Relaxed crystal structures

Sr3La2Co4FeO15 (R3m), relaxed in r2SCAN:
{"group": "R3m", "cell": {"a": 5.397, "c": 32.941}, "sites": [["Sr", "3a", 0, 0, 0], ["Sr", "3a", 0, 0, 0.1983], ["Sr", "3a", 0, 0, 0.3991], ["La", "3a", 0, 0, 0.598], ["La", "3a", 0, 0, 0.7994], ["Co", "3a", 0, 0, 0.0976], ["Co", "3a", 0, 0, 0.4984], ["Co", "3a", 0, 0, 0.6993], ["Co", "3a", 0, 0, 0.8992], ["Fe", "3a", 0, 0, 0.2998], ["O", "9b", 0.1615, 0.8385, 0.7335], ["O", "9b", 0.1649, 0.8351, 0.932], ["O", "9b", 0.1694, 0.8306, 0.1328], ["O", "9b", 0.1661, 0.8339, 0.5324], ["O", "9b", 0.1708, 0.8292, 0.3317]]}

SrLa3CoTi3O12 (P1), relaxed in r2SCAN:
{"group": "P1", "cell": {"a": 5.57, "b": 5.565, "c": 7.845, "alpha": 89.68, "beta": 89.88, "gamma": 90.08}, "sites": [["Sr", "1a", 0.9921, 0.0267, 0.2426], ["La", "1a", 0.0069, 0.9664, 0.7599], ["La", "1a", 0.4978, 0.4762, 0.7555], ["La", "1a", 0.5014, 0.5227, 0.2403], ["Co", "1a", -0.002, 0.5, -0.0004], ["Ti", "1a", 0.5009, 0.0003, 0.0012], ["Ti", "1a", -0.003, 0.4989, 0.4964], ["Ti", "1a", 0.4997, 0, 0.497], ["O", "1a", 0.0698, 0.4953, 0.2597], ["O", "1a", 0.9303, 0.5097, 0.7386], ["O", "1a", 0.5688, 0.0118, 0.745], ["O", "1a", 0.4393, 0.9898, 0.2516], ["O", "1a", 0.696, 0.2839, 0.0284], ["O", "1a", 0.2706, 0.7312, 0.5388], ["O", "1a", 0.2243, 0.2067, 0.9586], ["O", "1a", 0.7623, 0.7686, 0.4665], ["O", "1a", 0.2933, 0.7231, 0.962], ["O", "1a", 0.7217, 0.2739, 0.464], ["O", "1a", 0.7685, 0.79, 0.0258], ["O", "1a", 0.2306, 0.2278, 0.5392]]}

Ba4CoTa3O12 (Im-3m), relaxed in r2SCAN:
{"group": "Im-3m", "cell": {"a": 8.19}, "sites": [["Ba", "8c", 0.25, 0.25, 0.25], ["Co", "2a", 0, 0, 0], ["Ta", "6b", 0, 0.5, 0.5], ["O", "12e", 0.2639, 0, 0], ["O", "12d", 0.25, 0, 0.5]]}

Ba4CoTa2NbO12 (R-3m), relaxed in r2SCAN:
{"group": "R-3m", "cell": {"a": 5.787, "c": 28.56}, "sites": [["Ba", "6c", 0, 0, 0.1218], ["Ba", "6c", 0, 0, 0.372], ["Co", "3a", 0, 0, 0], ["Nb", "3b", 0, 0, 0.5], ["Ta", "6c", 0, 0, 0.2522], ["O", "18h", 0.8274, 0.1726, 0.0454], ["O", "18h", 0.4988, 0.5012, 0.1266]]}

Ba4CoTa2NbO12 (R-3m), relaxed in r2SCAN:
{"group": "R-3m", "cell": {"a": 5.784, "c": 56.873}, "sites": [["Ba", "3a", 0, 0, 0], ["Ba", "3b", 0, 0, 0.5], ["Ba", "6c", 0, 0, 0.1231], ["Ba", "6c", 0, 0, 0.2513], ["Ba", "6c", 0, 0, 0.3756], ["Co", "6c", 0, 0, 0.0623], ["Nb", "6c", 0, 0, 0.1871], ["Ta", "6c", 0, 0, 0.3114], ["Ta", "6c", 0, 0, 0.4366], ["O", "9e", 0.5, 0, 0], ["O", "9d", 0.5, 0, 0.5], ["O", "18h", 0.8276, 0.1724, 0.0405], ["O", "18h", 0.1718, 0.8282, 0.0849], ["O", "18h", 0.4991, 0.5009, 0.1257]]}

Ba7Co2Ta3Nb2O21 (R-3m), relaxed in r2SCAN:
{"group": "R-3m", "cell": {"a": 5.786, "c": 49.826}, "sites": [["Ba", "3b", 0, 0, 0.5], ["Ba", "6c", 0, 0, 0.068], ["Ba", "6c", 0, 0, 0.2163], ["Ba", "6c", 0, 0, 0.355], ["Co", "6c", 0, 0, 0.2868], ["Nb", "6c", 0, 0, 0.1428], ["Ta", "3a", 0, 0, 0], ["Ta", "6c", 0, 0, 0.4268], ["O", "9d", 0.5, 0, 0.5], ["O", "18h", 0.8384, 0.1616, 0.0234], ["O", "18h", 0.4954, 0.5046, 0.0739], ["O", "18h", 0.167, 0.833, 0.1204]]}

LiCoV4O8 (F-43m), relaxed in r2SCAN:
{"group": "F-43m", "cell": {"a": 8.282}, "sites": [["Li", "4a", 0, 0, 0], ["Co", "4c", 0.25, 0.25, 0.25], ["V", "16e", 0.6273, 0.6273, 0.6273], ["O", "16e", 0.3852, 0.3852, 0.3852], ["O", "16e", 0.865, 0.865, 0.865]]}

Ba4CoNb3O12 (R-3m), relaxed in r2SCAN:
{"group": "R-3m", "cell": {"a": 5.786, "c": 56.891}, "sites": [["Ba", "3a", 0, 0, 0], ["Ba", "3b", 0, 0, 0.5], ["Ba", "6c", 0, 0, 0.1232], ["Ba", "6c", 0, 0, 0.2516], ["Ba", "6c", 0, 0, 0.3749], ["Co", "6c", 0, 0, 0.0622], ["Nb", "6c", 0, 0, 0.1874], ["Nb", "6c", 0, 0, 0.3112], ["Nb", "6c", 0, 0, 0.436], ["O", "9e", 0.5, 0, 0], ["O", "9d", 0.5, 0, 0.5], ["O", "18h", 0.8278, 0.1722, 0.0407], ["O", "18h", 0.1715, 0.8285, 0.0849], ["O", "18h", 0.5007, 0.4993, 0.1259]]}

CoTi2Ta3O12 (Cmmm), relaxed in r2SCAN:
{"group": "Cmmm", "cell": {"a": 6.679, "b": 6.572, "c": 9.14}, "sites": [["Co", "2a", 0, 0, 0], ["Ti", "4k", 0, 0, 0.3289], ["Ta", "2c", 0.5, 0, 0.5], ["Ta", "4l", 0, 0.5, 0.1641], ["O", "4g", 0.3067, 0, 0], ["O", "8o", 0.3028, 0, 0.3362], ["O", "4j", 0, 0.1966, 0.5], ["O", "8n", 0, 0.2024, 0.1801]]}

CoTi2Ta3O12 (Cmm2), relaxed in r2SCAN:
{"group": "Cmm2", "cell": {"a": 6.641, "b": 6.671, "c": 9.081}, "sites": [["Co", "2a", 0, 0, 0.0006], ["Ta", "2a", 0, 0, 0.319], ["Ta", "2a", 0, 0, 0.668], ["Ti", "2b", 0, 0.5, 0.493], ["Ti", "2b", 0, 0.5, 0.1706], ["Ta", "2b", 0, 0.5, 0.845], ["O", "4d", 0.3039, 0, -0.0018], ["O", "4d", 0.2972, 0, 0.3412], ["O", "4d", 0.3017, 0, 0.6659], ["O", "4e", 0, 0.2074, 0.1767], ["O", "4e", 0, 0.1966, 0.5001], ["O", "4e", 0, 0.204, 0.8214]]}

CoTi2Ta2NbO12 (Cmm2), relaxed in r2SCAN:
{"group": "Cmm2", "cell": {"a": 6.676, "b": 6.627, "c": 9.102}, "sites": [["Co", "2a", 0, 0, -0.0042], ["Ta", "2a", 0, 0, 0.321], ["Ti", "2a", 0, 0, 0.675], ["Ti", "2b", 0, 0.5, 0.1632], ["Nb", "2b", 0, 0.5, 0.4987], ["Ta", "2b", 0, 0.5, 0.8441], ["O", "4d", 0.3026, 0, -0.005], ["O", "4d", 0.2966, 0, 0.3391], ["O", "4d", 0.301, 0, 0.6624], ["O", "4e", 0, 0.2065, 0.1761], ["O", "4e", 0, 0.1965, 0.4983], ["O", "4e", 0, 0.203, 0.8168]]}

CoTiTa3O10 (P42nm), relaxed in r2SCAN:
{"group": "P4_2nm", "cell": {"a": 4.754, "c": 15.053}, "sites": [["Co", "2a", 0, 0, 0], ["Ti", "2a", 0, 0, 0.1765], ["Ta", "2a", 0, 0, 0.3866], ["Ta", "2a", 0, 0, 0.5862], ["Ta", "2a", 0, 0, 0.7938], ["O", "4c", 0.3102, 0.3102, -0.0129], ["O", "4c", 0.3029, 0.3029, 0.1901], ["O", "4c", 0.2953, 0.2953, 0.3827], ["O", "4c", 0.2895, 0.2895, 0.5963], ["O", "4c", 0.2998, 0.2998, 0.7889]]}

Co2Ta5O14 (P42/mnm), relaxed in r2SCAN:
{"group": "P4_2/mnm", "cell": {"a": 4.758, "c": 21.285}, "sites": [["Ta", "2a", 0, 0, 0], ["Co", "4e", 0, 0, 0.1429], ["Ta", "4e", 0, 0, 0.2815], ["Ta", "4e", 0, 0, 0.4242], ["O", "4f", 0.3012, 0.3012, 0], ["O", "8j", 0.3096, 0.3096, 0.1429], ["O", "8j", 0.2929, 0.2929, 0.2818], ["O", "8j", 0.2936, 0.2936, 0.4338]]}

LiCoV4O8 (Imm2), relaxed in r2SCAN+U:
{"group": "Imm2", "cell": {"a": 5.804, "b": 5.942, "c": 8.423}, "sites": [["Li", "2a", 0, 0, 0], ["Co", "2b", 0, 0.5, 0.2485], ["V", "4c", 0.2618, 0, 0.3688], ["V", "4d", 0, 0.252, 0.62], ["O", "4c", 0.2327, 0, 0.6058], ["O", "4c", 0.2712, 0, 0.1354], ["O", "4d", 0, 0.2236, 0.3791], ["O", "4d", 0, 0.2682, 0.8603]]}

LiCoV4O8 (R-3m), relaxed in r2SCAN:
{"group": "R-3m", "cell": {"a": 5.853, "c": 28.734}, "sites": [["Li", "6c", 0, 0, 0.1873], ["Co", "6c", 0, 0, 0.3126], ["V", "3a", 0, 0, 0], ["V", "3b", 0, 0, 0.5], ["V", "18h", 0.5003, 0.4997, 0.2482], ["O", "6c", 0, 0, 0.1204], ["O", "6c", 0, 0, 0.3803], ["O", "18h", 0.8468, 0.1532, 0.0434], ["O", "18h", 0.8469, 0.1531, 0.5435]]}

LiCoV4O8 (R3m), relaxed in r2SCAN:
{"group": "R3m", "cell": {"a": 5.827, "c": 14.513}, "sites": [["Li", "3a", 0, 0, 0], ["Co", "3a", 0, 0, 0.3763], ["V", "3a", 0, 0, 0.6204], ["V", "9b", 0.5035, 0.4965, 0.4977], ["O", "3a", 0, 0, 0.2428], ["O", "3a", 0, 0, 0.7514], ["O", "9b", 0.1565, 0.8435, 0.0913], ["O", "9b", 0.839, 0.161, 0.9086]]}
